Relaxed surfaces of TiNb5C6 (C2/m)

Miller indices refer to the conventional cell with roughly a = 5.5 Å, b = 9.5 Å, c = 5.5 Å, beta = 109.5°. A slab's termination, or an adsorbate's site, needn't be the most stable one. Unless it was free, the lattice is the bulk crystal's, which may come from another functional.

A (131) slab with O added as an adsorbate (24 C, 20 Nb, 1 O and 4 Ti atoms), relaxed in RPBE with the first 24 atoms held:
49
Lattice="7.0863 0 0 -2.8326 8.502 0 0 0 21.5478" pbc="T T F"
C 7.083 0.003 6.12
C 4.248 1.433 6.129
C 1.43 2.84 6.143
C 5.659 4.241 6.135
C 2.84 5.652 6.118
C 0.008 7.083 6.142
Nb 2.132 0.712 6.305
Nb 6.37 2.132 6.305
Ti 3.543 3.541 6.292
Nb 0.719 4.959 6.303
Nb -2.121 6.367 6.303
Nb 2.121 7.791 6.304
C 2.135 0.682 8.357
C -0.7 2.127 8.391
C 3.539 3.543 8.353
C 0.701 4.984 8.355
Nb 2.852 5.647 8.446
C -2.097 6.386 8.358
C 2.103 7.781 8.354
Nb 7.078 0.005 8.467
Nb 4.253 1.442 8.467
Nb 1.439 2.838 8.47
Nb 5.643 4.233 8.464
Ti 0.003 7.086 8.463
Nb 2.159 0.646 10.589
Ti -0.688 2.127 10.597
Nb 3.52 3.565 10.61
Nb 0.697 5.022 10.595
Nb -2.067 6.395 10.599
C -0.001 7.084 10.637
Nb 2.069 7.748 10.604
C 7.077 0.022 10.695
C 4.284 1.43 10.701
C 1.396 2.826 10.687
C 5.673 4.222 10.7
C 2.845 5.667 10.7
Nb 1.417 2.842 12.742
Nb 4.266 1.409 12.757
Nb 5.663 4.257 12.76
Ti 2.84 5.673 12.764
Nb 4.257 8.488 12.753
C 2.129 0.721 12.938
C 6.376 2.123 12.879
C 3.544 3.558 12.903
C 0.73 4.943 12.927
C 4.942 6.363 12.91
C 2.156 7.785 12.917
Nb 0.013 7.078 13.402
O 0.012 7.077 15.13

A (131) slab with O added as an adsorbate (24 C, 20 Nb, 1 O and 4 Ti atoms), relaxed in RPBE with the first 24 atoms held:
49
Lattice="7.0863 0 0 -2.8326 8.502 0 0 0 21.5478" pbc="T T F"
C 7.083 0.003 6.12
C 4.248 1.433 6.129
C 1.43 2.84 6.143
C 5.659 4.241 6.135
C 2.84 5.652 6.118
C 0.008 7.083 6.142
Nb 2.132 0.712 6.305
Nb 6.37 2.132 6.305
Ti 3.543 3.541 6.292
Nb 0.719 4.959 6.303
Nb -2.121 6.367 6.303
Nb 2.121 7.791 6.304
C 2.135 0.682 8.357
C -0.7 2.127 8.391
C 3.539 3.543 8.353
C 0.701 4.984 8.355
Nb 2.852 5.647 8.446
C -2.097 6.386 8.358
C 2.103 7.781 8.354
Nb 7.078 0.005 8.467
Nb 4.253 1.442 8.467
Nb 1.439 2.838 8.47
Nb 5.643 4.233 8.464
Ti 0.003 7.086 8.463
Nb 2.161 0.686 10.585
Ti 6.372 2.115 10.573
Nb 3.524 3.579 10.588
Nb 0.751 5.003 10.604
Nb 4.917 6.379 10.575
Nb 2.131 7.754 10.584
C -0.003 0.039 10.685
C 4.281 1.43 10.692
C 1.395 2.823 10.681
C -1.402 4.228 10.679
C 2.845 5.666 10.718
C -0.014 7.081 10.669
Nb 0.039 0.073 12.741
Nb 4.265 1.482 12.74
Nb 1.421 2.847 12.729
Nb 5.673 4.234 12.727
C 0.684 4.925 12.841
Ti 2.862 5.633 12.809
Nb -0.065 7.041 12.793
C -0.704 2.148 12.883
C 3.535 3.582 12.941
C -2.103 6.392 12.911
C 2.144 0.707 12.964
C 2.226 7.864 13.198
O 1.753 7.004 14.128

A (131) slab (24 C, 20 Nb and 4 Ti atoms), relaxed in RPBE with the first 24 atoms held:
48
Lattice="7.0863 0 0 -2.8326 8.502 0 0 0 21.5478" pbc="T T F"
C 7.083 0.003 6.12
C 4.248 1.433 6.129
C 1.43 2.84 6.143
C 5.659 4.241 6.135
C 2.84 5.652 6.118
C 0.008 7.083 6.142
Nb 2.132 0.712 6.305
Nb 6.37 2.132 6.305
Ti 3.543 3.541 6.292
Nb 0.719 4.959 6.303
Nb -2.121 6.367 6.303
Nb 2.121 7.791 6.304
C 2.135 0.682 8.357
C -0.7 2.127 8.391
C 3.539 3.543 8.353
C 0.701 4.984 8.355
Nb 2.852 5.647 8.446
C -2.097 6.386 8.358
C 2.103 7.781 8.354
Nb 7.078 0.005 8.467
Nb 4.253 1.442 8.467
Nb 1.439 2.838 8.47
Nb 5.643 4.233 8.464
Ti 0.003 7.086 8.463
Nb 2.142 0.705 10.579
Ti 6.378 2.125 10.583
Nb 3.526 3.566 10.603
Nb 0.748 4.981 10.584
Nb 4.936 6.371 10.578
Nb 2.132 7.766 10.58
C -0.003 0.028 10.698
C 4.281 1.43 10.699
C 1.391 2.823 10.696
C -1.403 4.228 10.699
C 2.845 5.668 10.703
C -0.007 7.084 10.661
Nb 4.264 1.421 12.748
Nb 1.417 2.843 12.75
Nb 5.663 4.251 12.749
Nb 0.013 7.081 12.746
Nb 4.251 8.501 12.748
Ti 2.839 5.67 12.763
C 2.132 0.705 12.932
C 6.376 2.128 12.912
C 3.542 3.56 12.936
C 0.725 4.97 12.916
C 4.955 6.373 12.909
C 2.134 7.778 12.926

A (10-1) slab with O added as an adsorbate (24 C, 20 Nb, 1 O and 4 Ti atoms), relaxed in RPBE with the first 24 atoms held:
49
Lattice="6.3379 0 0 0 9.5086 0 0 0 21.5541" pbc="T T F"
C 3.174 0 6.105
C 6.334 0 6.136
C 0.008 3.184 6.137
C 3.161 3.183 6.141
C 0.008 6.325 6.137
C 3.161 6.326 6.141
Nb 1.581 1.593 6.304
Nb 4.758 1.582 6.304
Ti 1.583 4.754 6.295
Nb 4.754 4.754 6.31
Nb 1.581 7.915 6.304
Nb 4.758 7.927 6.304
Nb 3.165 0 8.447
C 1.567 1.566 8.359
C 4.769 1.568 8.355
C 1.584 4.754 8.355
C 4.754 4.754 8.398
C 1.567 7.943 8.359
C 4.769 7.941 8.355
Ti 0.005 0 8.467
Nb 0.013 3.186 8.468
Nb 3.156 3.19 8.473
Nb 0.013 6.323 8.468
Nb 3.156 6.319 8.473
C 6.336 0 10.644
Nb 1.559 1.535 10.6
Nb 4.779 1.536 10.609
Nb 1.585 4.754 10.606
Ti 4.751 4.754 10.589
Nb 1.559 7.973 10.601
Nb 4.779 7.972 10.609
C 3.167 0 10.708
C 3.184 3.188 10.697
C 6.321 3.186 10.708
C 3.184 6.32 10.697
C 6.321 6.323 10.709
Nb 3.171 3.16 12.752
Nb 6.332 3.171 12.765
Nb 3.17 6.347 12.752
Nb 6.332 6.338 12.765
Ti 3.168 9.508 12.779
C 1.603 1.587 12.912
C 4.732 1.586 12.912
C 1.58 4.754 12.937
C 4.754 4.754 12.912
C 1.602 7.92 12.913
C 4.732 7.922 12.912
Nb 0 -0.001 13.383
O 0.004 0 15.113

A (10-1) slab with O added as an adsorbate (24 C, 20 Nb, 1 O and 4 Ti atoms), relaxed in RPBE with the first 24 atoms held:
49
Lattice="6.3379 0 0 0 9.5086 0 0 0 21.5541" pbc="T T F"
C 3.174 0 6.105
C 6.334 0 6.136
C 0.008 3.184 6.137
C 3.161 3.183 6.141
C 0.008 6.325 6.137
C 3.161 6.326 6.141
Nb 1.581 1.593 6.304
Nb 4.758 1.582 6.304
Ti 1.583 4.754 6.295
Nb 4.754 4.754 6.31
Nb 1.581 7.915 6.304
Nb 4.758 7.927 6.304
Nb 3.165 0 8.447
C 1.567 1.566 8.359
C 4.769 1.568 8.355
C 1.584 4.754 8.355
C 4.754 4.754 8.398
C 1.567 7.943 8.359
C 4.769 7.941 8.355
Ti 0.005 0 8.467
Nb 0.013 3.186 8.468
Nb 3.156 3.19 8.473
Nb 0.013 6.323 8.468
Nb 3.156 6.319 8.473
Nb 1.594 1.562 10.569
Nb 4.752 1.562 10.602
Nb 1.584 4.748 10.592
Ti 4.751 4.758 10.58
Nb 1.588 7.952 10.595
Nb 4.745 7.961 10.6
C 0.006 0.002 10.67
C 3.187 3.189 10.687
C 6.322 3.19 10.691
C 3.183 6.318 10.684
C 6.319 6.32 10.69
C 3.167 9.506 10.709
Nb 3.18 3.159 12.736
Nb 6.324 3.18 12.739
Nb 0.008 6.282 12.74
Nb 3.145 6.286 12.736
Nb 0.051 0.038 12.797
Ti 3.142 0.017 12.808
C 4.753 1.629 12.849
C 1.593 1.54 12.907
C 4.755 4.739 12.882
C 1.578 4.742 12.954
C 1.587 7.93 12.967
C 4.726 7.833 13.16
O 4.728 8.793 14.122

A (10-1) slab (24 C, 20 Nb and 4 Ti atoms), relaxed in RPBE with the first 24 atoms held:
48
Lattice="6.3379 0 0 0 9.5086 0 0 0 21.5541" pbc="T T F"
C 3.174 0 6.105
C 6.334 0 6.136
C 0.008 3.184 6.137
C 3.161 3.183 6.141
C 0.008 6.325 6.137
C 3.161 6.326 6.141
Nb 1.581 1.593 6.304
Nb 4.758 1.582 6.304
Ti 1.583 4.754 6.295
Nb 4.754 4.754 6.31
Nb 1.581 7.915 6.304
Nb 4.758 7.927 6.304
Nb 3.165 0 8.447
C 1.567 1.566 8.359
C 4.769 1.568 8.355
C 1.584 4.754 8.355
C 4.754 4.754 8.398
C 1.567 7.943 8.359
C 4.769 7.941 8.355
Ti 0.005 0 8.467
Nb 0.013 3.186 8.468
Nb 3.156 3.19 8.473
Nb 0.013 6.323 8.468
Nb 3.156 6.319 8.473
Nb 1.592 1.566 10.583
Nb 4.746 1.571 10.589
Nb 1.584 4.754 10.61
Ti 4.752 4.754 10.589
Nb 1.592 7.942 10.583
Nb 4.746 7.938 10.59
C 0 0 10.662
C 3.168 0 10.702
C 3.184 3.188 10.699
C 6.322 3.188 10.704
C 3.184 6.32 10.699
C 6.322 6.32 10.704
Nb 6.337 -0.001 12.749
Nb 3.172 3.16 12.754
Nb 6.333 3.172 12.755
Nb 3.172 6.347 12.754
Nb 6.332 6.336 12.755
Ti 3.17 9.508 12.761
C 1.593 1.571 12.915
C 4.745 1.57 12.918
C 1.579 4.754 12.95
C 4.756 4.754 12.922
C 1.593 7.936 12.915
C 4.745 7.938 12.918
